Relaxed structures from a DFT study of one Zr atom on free-standing pristine monolayer 1H-TaS2

They can include metastable forms and reference structures, such as a clean host or a free molecule. Learned potentials proposed many of the starting structures, and made any amorphous part.

A slab (S32Ta16Zr, net moment 2 μB), relaxed in rev-vdW-DF2:
49
Lattice="13.3021 0 0 -6.6511 11.52 0 0 0 17" pbc="T T F"
S 6.643 3.844 6.388
S 3.297 3.854 6.45
S 4.962 6.738 6.448
S 4.979 0.931 6.451
S 8.307 0.933 6.453
S 0 3.813 6.539
S 9.996 3.86 6.454
S -1.664 6.719 6.512
S 1.661 6.722 6.519
S 8.335 6.743 6.45
S -3.354 9.616 6.537
S 0.001 9.601 6.514
S 3.348 9.613 6.538
S 1.631 0.944 6.587
S 11.668 0.944 6.593
S 6.65 9.635 6.588
Ta 3.386 1.959 8.006
Ta 6.642 1.97 7.982
Ta 9.908 1.959 8.002
Ta 5.021 4.783 7.986
Ta 8.265 4.784 7.982
Ta 6.648 7.606 8.006
Ta 0.003 1.943 8.15
Ta -1.665 4.777 8.069
Ta 1.671 4.777 8.071
Ta -3.334 7.686 8.067
Ta -0.003 7.68 8.076
Ta 3.35 7.683 8.071
Ta -4.967 10.549 8.149
Ta 4.969 10.547 8.149
Ta -1.673 10.565 8.067
Ta 1.682 10.574 8.069
S 5.031 0.986 9.584
S 8.26 0.99 9.58
S 6.646 3.842 9.575
S 3.371 3.868 9.59
S 9.923 3.872 9.579
S -1.672 6.715 9.628
S 1.667 6.719 9.626
S 4.987 6.667 9.592
S 8.313 6.67 9.583
S 0 9.61 9.627
S 1.872 1.079 9.703
S 11.428 1.083 9.693
S -0.001 3.875 9.682
S 6.653 9.359 9.7
S -3.299 9.584 9.678
S 3.295 9.583 9.682
Zr 13.297 0.002 10.612

A slab (S32Ta16Zr, net moment 2 μB), relaxed in rev-vdW-DF2:
49
Lattice="13.3021 0 0 -6.6511 11.52 0 0 0 17" pbc="T T F"
S 1.669 0.96 6.236
S 8.302 0.967 6.241
S 0.006 3.838 6.244
S 3.336 3.836 6.248
S 9.97 3.837 6.245
S 1.668 6.718 6.246
S 4.992 6.717 6.237
S -3.329 9.614 6.25
S 0.001 9.61 6.246
S 4.98 0.981 6.266
S 11.635 0.977 6.301
S 6.63 3.838 6.264
S -1.668 6.724 6.25
S 8.301 6.717 6.251
S 3.31 9.599 6.299
S 6.655 9.599 6.291
Ta 0.058 1.923 7.809
Ta 3.31 1.934 7.826
Ta 6.655 1.921 7.829
Ta 9.92 1.926 7.812
Ta -1.659 4.783 7.802
Ta 1.685 4.787 7.81
Ta 4.972 4.807 7.826
Ta 8.301 4.781 7.813
Ta 3.354 7.634 7.809
Ta 6.626 7.648 7.811
Ta -3.338 7.69 7.805
Ta 0.016 7.687 7.803
Ta -4.971 10.599 7.811
Ta -1.654 10.58 7.813
Ta 1.631 10.607 7.813
Ta 4.988 10.561 7.814
S 1.668 0.961 9.408
S 4.979 0.975 9.384
S 8.306 0.966 9.41
S 11.64 1.036 9.435
S 3.33 3.839 9.397
S 6.634 3.842 9.387
S 0.005 3.851 9.373
S 9.972 3.852 9.376
S -1.666 6.722 9.36
S 1.658 6.713 9.371
S 4.99 6.716 9.407
S 8.314 6.713 9.371
S -3.319 9.605 9.372
S -0.011 9.601 9.377
S 3.262 9.564 9.437
S 6.709 9.568 9.448
Zr 4.98 10.568 10.764

A slab (S32Ta16Zr, net moment 2 μB), relaxed in rev-vdW-DF2:
49
Lattice="13.3021 0 0 -6.6511 11.52 0 0 0 17" pbc="T T F"
S 4.997 0.996 6.237
S 11.625 1.005 6.243
S -0.008 3.875 6.241
S 3.333 3.877 6.242
S 6.662 3.874 6.24
S 4.993 6.753 6.246
S 8.319 6.753 6.237
S 3.326 9.649 6.243
S -0.002 9.653 6.247
S 1.658 1.014 6.301
S 8.305 1.018 6.265
S 9.954 3.879 6.259
S -1.675 6.752 6.25
S 1.658 6.76 6.254
S -3.322 9.638 6.285
S 6.636 9.636 6.297
Ta -0.057 1.966 7.811
Ta 3.386 1.961 7.807
Ta 6.637 1.981 7.824
Ta 9.976 1.967 7.827
Ta -1.677 4.814 7.812
Ta 1.666 4.812 7.801
Ta 5.016 4.817 7.809
Ta 8.293 4.84 7.825
Ta -3.347 7.692 7.809
Ta -0.017 7.732 7.803
Ta 3.347 7.73 7.801
Ta 6.681 7.673 7.807
Ta -4.986 10.595 7.811
Ta -1.648 10.63 7.809
Ta 1.673 10.618 7.812
Ta 4.958 10.641 7.812
S 4.996 0.997 9.403
S 8.304 1.012 9.383
S 11.63 1.003 9.405
S 1.664 1.073 9.432
S -0.005 3.89 9.377
S 3.332 3.889 9.372
S 6.656 3.878 9.403
S 9.959 3.882 9.389
S -1.662 6.748 9.369
S 4.983 6.747 9.368
S 1.66 6.759 9.352
S 8.318 6.754 9.402
S -3.268 9.605 9.448
S 0.008 9.644 9.372
S 3.315 9.639 9.377
S 6.589 9.602 9.436
Zr -4.997 10.606 10.763

A slab (S32Ta16Zr, net moment 2 μB), relaxed in rev-vdW-DF2:
49
Lattice="13.3021 0 0 -6.6511 11.52 0 0 0 17" pbc="T T F"
S 11.634 1.28 6.245
S 3.138 9.41 6.388
S 8.133 0.971 6.478
S 9.913 4.034 6.518
S 0.061 3.888 6.598
S 4.88 0.979 6.734
S 6.532 3.881 6.66
S 1.715 6.674 6.697
S -1.669 6.787 6.661
S -0.059 9.603 6.654
S 1.663 0.798 6.816
S 3.331 3.787 6.817
S 8.231 6.856 6.847
S -3.371 9.575 6.81
S 5.075 6.797 6.903
Ta 4.512 10.916 7.518
S 6.56 9.671 7.649
Ta 9.784 2.037 7.931
Ta 0.003 1.998 8.116
Ta -1.637 4.817 8.135
Ta 1.647 10.637 8.106
Ta 6.6 1.946 8.198
Ta 8.234 4.79 8.195
Ta 0.049 7.681 8.221
Ta 1.646 4.774 8.291
Ta -3.257 7.649 8.334
Ta 3.295 7.692 8.278
Ta -1.65 10.577 8.284
Ta 3.252 1.827 8.386
Ta 5.021 4.793 8.365
Ta -4.687 10.532 8.628
Ta 6.721 7.472 8.735
S 11.393 1.153 9.424
S 9.971 3.817 9.634
S 3.538 9.76 9.594
S 8.315 0.995 9.669
S -0.069 3.807 9.766
S 6.668 3.79 9.843
S -1.562 6.654 9.796
S 1.685 6.724 9.833
S 0.125 9.619 9.756
S 5.032 0.974 9.86
S 3.288 3.814 9.881
S 8.552 6.472 9.946
S 1.404 0.959 10.038
S 4.859 6.695 10.028
S -3.034 9.517 10.019
Zr 6.005 10.705 10.009
S 7.366 8.95 10.755

A slab (S32Ta16Zr, net moment 2 μB), relaxed in rev-vdW-DF2:
49
Lattice="13.3021 0 0 -6.6511 11.52 0 0 0 17" pbc="T T F"
S 1.628 1.469 6.089
S 6.302 9.301 6.229
S 5 1.09 6.345
S 11.596 0.946 6.449
S 0.099 9.485 6.414
S 8.299 1.011 6.546
S 3.332 4.005 6.462
S -0.107 4.053 6.52
S 3.274 9.594 6.506
S 6.654 3.871 6.634
S 9.916 3.903 6.613
S 4.953 6.656 6.577
S 1.628 6.753 6.558
S -1.798 6.835 6.808
S 8.369 6.772 6.81
Zr -5.448 10.869 7.142
S -3.373 9.534 7.249
Ta -1.377 10.737 7.789
Ta -0.119 2.075 7.942
Ta 3.299 2.073 7.882
Ta 4.913 10.54 8.036
Ta 6.594 1.888 8.133
Ta 9.959 1.935 8.117
Ta 1.666 4.836 8.097
Ta 3.308 7.673 8.116
Ta 1.659 10.598 8.065
Ta -1.751 4.803 8.214
Ta 4.944 4.759 8.166
Ta 6.529 7.64 8.15
Ta 0.039 7.695 8.177
Ta 8.294 4.754 8.258
Ta -3.378 7.542 8.685
S 1.586 0.992 9.303
S 6.953 9.726 9.343
Ta -3.656 10.567 9.5
S 4.749 0.829 9.632
S 11.677 0.948 9.581
S 3.254 3.763 9.648
S -0.045 9.662 9.607
S 8.294 0.95 9.666
S -0.003 3.835 9.654
S 6.571 3.762 9.746
S 1.676 6.717 9.712
S 4.936 6.712 9.733
S 3.34 9.62 9.654
S 9.953 3.77 9.777
S -1.486 6.638 9.886
S 8.075 6.604 9.899
S -3.348 8.827 10.911

A slab (S32Ta16Zr, net moment 2 μB), relaxed in rev-vdW-DF2:
49
Lattice="13.3021 0 0 -6.6511 11.52 0 0 0 17" pbc="T T F"
S 3.316 3.811 6.449
S 1.634 6.734 6.449
S 4.981 6.723 6.388
S 3.299 9.618 6.448
S 6.672 9.623 6.449
S 1.635 0.976 6.537
S 4.987 0.961 6.516
S 8.337 0.973 6.538
S 6.643 3.813 6.455
S -1.662 6.692 6.538
S 8.333 6.74 6.455
S -3.328 9.6 6.514
S -0.001 9.601 6.515
S 11.638 0.995 6.59
S -0.032 3.824 6.589
S 10.005 3.824 6.592
Ta 1.726 4.838 8.006
Ta 8.248 4.838 8.003
Ta 4.976 4.85 7.983
Ta 3.358 7.663 7.985
Ta 6.6 7.666 7.983
Ta 4.986 10.484 8.006
Ta 0.021 1.909 8.149
Ta 3.313 1.928 8.068
Ta 6.672 1.932 8.069
Ta -3.325 7.657 8.069
Ta 0.007 7.659 8.07
Ta -5.001 10.566 8.068
Ta -1.66 10.556 8.076
Ta 1.686 10.564 8.071
Ta 9.956 1.908 8.15
Ta -1.662 4.823 8.15
S 4.987 0.969 9.625
S 3.368 3.866 9.586
S 6.597 3.87 9.579
S 1.707 6.748 9.589
S 4.984 6.722 9.575
S 8.261 6.752 9.578
S 3.324 9.548 9.59
S 6.649 9.55 9.586
S -3.335 9.597 9.626
S 0.005 9.597 9.628
S 11.64 0.719 9.7
S 1.69 0.944 9.679
S 8.284 0.943 9.682
S 0.21 3.96 9.7
S 9.764 3.962 9.697
S -1.663 6.754 9.682
Zr 11.636 2.882 10.612

A slab (S32Ta16Zr, net moment 2 μB), relaxed in rev-vdW-DF2:
49
Lattice="13.3021 0 0 -6.6511 11.52 0 0 0 17" pbc="T T F"
S 6.633 9.399 5.818
S 11.495 0.811 5.852
S -3.246 9.478 5.892
S 3.24 9.471 5.937
S 5.011 0.923 5.987
S 8.286 0.951 6.007
S 0.001 9.549 6.007
S 6.646 3.841 6.129
S 3.275 3.905 6.105
S -1.628 6.633 6.137
S 4.978 6.608 6.073
S 8.343 6.591 6.052
S 1.597 6.65 6.123
S 10.079 3.856 6.164
S -0.021 3.576 6.764
S 1.489 0.942 6.904
Ta 4.985 10.442 7.298
Ta -4.971 10.173 7.375
Ta 9.977 1.883 7.481
Ta 3.498 2.026 7.54
Ta -1.669 10.54 7.549
Ta 6.673 1.911 7.625
Ta -3.337 7.621 7.618
Ta 3.343 7.632 7.602
Ta 6.659 7.554 7.576
Ta 1.634 10.516 7.555
Ta 4.951 4.746 7.714
Ta 8.316 4.79 7.697
Ta -0.024 7.727 7.669
Ta 1.716 4.941 7.838
Ta -1.689 4.931 7.872
S 11.903 0.962 8.807
Ta 0.855 2.303 8.846
S 6.638 9.617 9.005
S 3.414 9.666 9.05
S 4.962 0.901 9.15
S 8.393 0.924 9.129
S -3.373 9.656 9.105
S 6.638 3.789 9.236
S 5.003 6.727 9.204
S 8.303 6.712 9.218
S 0.003 9.667 9.172
S 9.955 3.743 9.323
S -1.72 6.899 9.31
S 1.712 6.897 9.276
S 3.167 3.637 9.382
S -0.039 4.486 9.745
Zr -1.361 2.599 10.56
S 0.779 1.615 11.182

A slab (S32Ta16Zr, net moment 2 μB), relaxed in rev-vdW-DF2:
49
Lattice="13.3021 0 0 -6.6511 11.52 0 0 0 17" pbc="T T F"
S -3.312 9.563 5.534
S 4.97 0.906 5.555
S 8.293 0.959 5.638
S 3.301 3.841 5.601
S 6.669 3.78 5.629
S 8.336 6.629 5.559
S -1.691 6.708 5.564
S 1.671 6.71 5.577
S 5.019 6.66 5.591
S -0.005 9.58 5.611
S 3.298 9.56 5.593
S 6.617 9.554 5.55
S 10.013 3.754 5.696
S 11.695 0.937 5.772
S 0.019 3.726 5.842
Ta 3.492 1.998 7.107
Ta -1.604 4.87 7.114
Ta -3.376 7.647 7.145
Ta 3.353 7.62 7.139
Ta 6.723 7.586 7.147
Ta -4.988 10.254 7.122
Ta 4.923 10.508 7.138
Ta 9.968 1.761 7.212
Ta 6.591 1.885 7.2
Ta 5.028 4.77 7.183
Ta 8.277 4.812 7.188
Ta 1.641 4.894 7.179
Ta -0.018 7.646 7.151
Ta -1.703 10.547 7.15
Ta 1.646 10.546 7.183
S 1.303 1.076 7.582
S -1.699 6.743 8.731
S 5.017 6.698 8.717
S 1.683 6.774 8.744
S 3.295 9.51 8.723
S 6.621 9.531 8.71
S -3.349 9.568 8.744
S -0.042 9.574 8.707
S 4.912 0.912 8.77
S 8.241 0.923 8.775
S 3.375 3.85 8.838
S 6.679 3.787 8.763
S 10.053 3.786 8.754
S 8.333 6.673 8.768
S 11.427 0.645 8.964
S 0.047 4.269 9.018
Ta 1.496 2.477 9.416
Zr -1.387 2.594 10.122
S 0.58 1.827 11.466

A slab (S32Ta16Zr, net moment 2 μB), relaxed in rev-vdW-DF2:
49
Lattice="13.3021 0 0 -6.6511 11.52 0 0 0 17" pbc="T T F"
S -0.035 4.349 6.089
S 11.29 0.661 6.228
S 3.337 3.97 6.343
S 5.087 0.845 6.414
S 9.934 3.826 6.448
S 8.262 0.954 6.505
S 6.636 3.891 6.546
S -1.769 6.932 6.519
S 1.668 6.885 6.461
S 4.992 6.752 6.633
S 8.253 6.783 6.612
S 3.291 9.536 6.576
S -0.035 9.633 6.557
S -3.461 9.715 6.807
S 6.707 9.652 6.809
Zr -0.46 2.229 7.142
S 1.616 0.894 7.249
Ta 3.611 2.099 7.787
Ta -1.781 4.954 7.942
Ta 1.636 4.953 7.882
Ta 9.901 1.899 8.036
Ta 6.647 1.958 8.065
Ta 4.931 4.769 8.133
Ta 8.296 4.814 8.116
Ta 0.003 7.716 8.096
Ta 4.867 10.52 8.15
Ta 1.645 10.553 8.116
Ta 3.281 7.639 8.165
Ta -3.413 7.683 8.214
Ta -1.623 10.574 8.177
Ta 6.631 7.634 8.257
Ta -5.041 10.422 8.685
S 11.94 1.086 9.344
S -0.076 3.872 9.303
Ta 1.334 1.927 9.5
S 4.943 1.022 9.605
S 3.087 3.709 9.63
S 10.014 3.828 9.581
S 1.591 6.643 9.648
S 8.328 0.98 9.654
S 6.631 3.831 9.665
S 4.909 6.642 9.745
S -1.666 6.715 9.654
S 0.014 9.597 9.712
S 3.273 9.592 9.732
S 8.29 6.65 9.776
S -3.149 9.518 9.886
S 6.412 9.484 9.899
S 1.641 0.188 10.911

A slab (S32Ta16Zr, net moment 2 μB), relaxed in rev-vdW-DF2:
49
Lattice="13.3021 0 0 -6.6511 11.52 0 0 0 17" pbc="T T F"
S 10.934 0.297 6.234
S 8.026 0.884 6.991
Zr -1.018 2.047 7.007
S 10.235 3.833 6.977
S 6.772 9.562 6.98
S 8.35 6.69 7.128
S 3.075 9.359 7.07
S 4.861 0.986 7.249
S 6.612 3.853 7.154
S -1.599 6.689 7.243
S 4.971 6.671 7.172
S -0.103 9.54 7.208
S -3.346 9.605 7.17
S 3.32 3.875 7.34
S 1.443 1.12 7.422
S 1.662 6.698 7.377
S 0.231 4.033 7.586
Ta 4.921 10.355 8.271
Ta 9.673 1.895 8.39
Ta 8.387 4.712 8.629
Ta 6.626 7.673 8.649
Ta 6.629 1.932 8.727
Ta -3.312 7.653 8.716
Ta 1.582 10.535 8.679
Ta -4.961 10.558 8.727
Ta 5.035 4.824 8.812
Ta 3.401 7.67 8.816
Ta -1.719 10.568 8.786
Ta 3.333 1.992 8.901
Ta -1.676 4.881 8.898
Ta -0.033 7.714 8.872
Ta 1.853 4.912 9.075
S 11.726 1.025 9.366
Ta 0.472 2.279 9.501
S 6.555 9.678 10.107
S 8.353 0.942 10.206
S 9.976 3.677 10.199
S 8.307 6.666 10.198
S 3.396 9.739 10.159
S 6.759 3.856 10.277
S 5.103 6.761 10.348
S -3.377 9.555 10.312
S 5.039 0.965 10.357
S -1.729 6.772 10.409
S -0.003 9.67 10.352
S 3.503 3.851 10.53
S 1.717 6.912 10.487
S 1.84 0.764 10.62
S -0.004 4.168 10.766

A slab (S32Ta16Zr, net moment 2 μB), relaxed in rev-vdW-DF2:
49
Lattice="13.3021 0 0 -6.6511 11.52 0 0 0 17" pbc="T T F"
S 4.97 11.506 6.067
S 6.934 9.471 7.248
Zr 11.669 2.01 7.255
S 3.028 9.479 7.257
S 4.99 6.664 7.393
S 4.979 0.99 7.536
S 3.317 3.846 7.536
S 6.656 3.843 7.532
S -1.661 6.655 7.527
S 1.623 6.689 7.503
S 8.354 6.684 7.494
S -3.277 9.584 7.487
S -0.054 9.583 7.489
S 1.515 1.026 7.633
S 8.425 1.027 7.626
S 9.978 3.819 7.642
S 0.011 3.844 7.666
Ta 4.987 10.311 8.341
Ta 3.367 7.664 8.948
Ta 6.617 7.663 8.948
Ta -4.91 10.549 9.009
Ta 1.575 10.563 9.013
Ta 3.317 1.964 9.107
Ta 6.636 1.959 9.106
Ta 1.684 4.843 9.14
Ta 4.988 4.844 9.062
Ta 8.305 4.834 9.124
Ta -3.291 7.655 9.077
Ta -0.036 7.671 9.082
Ta -1.666 10.574 9.09
Ta -1.67 4.915 9.234
S 11.64 0.921 9.549
Ta 0.37 2.187 9.584
Ta 9.602 2.169 9.558
S 3.447 9.715 10.322
S 6.52 9.71 10.323
S 1.724 6.83 10.61
S 4.991 6.792 10.577
S 8.253 6.818 10.604
S -3.345 9.598 10.627
S 0.014 9.6 10.633
S 4.98 0.989 10.654
S 3.369 3.878 10.669
S 6.614 3.878 10.661
S -1.667 6.817 10.728
S 1.793 0.822 10.83
S 8.172 0.834 10.828
S 9.954 4.046 10.92
S 0.015 4.068 10.933
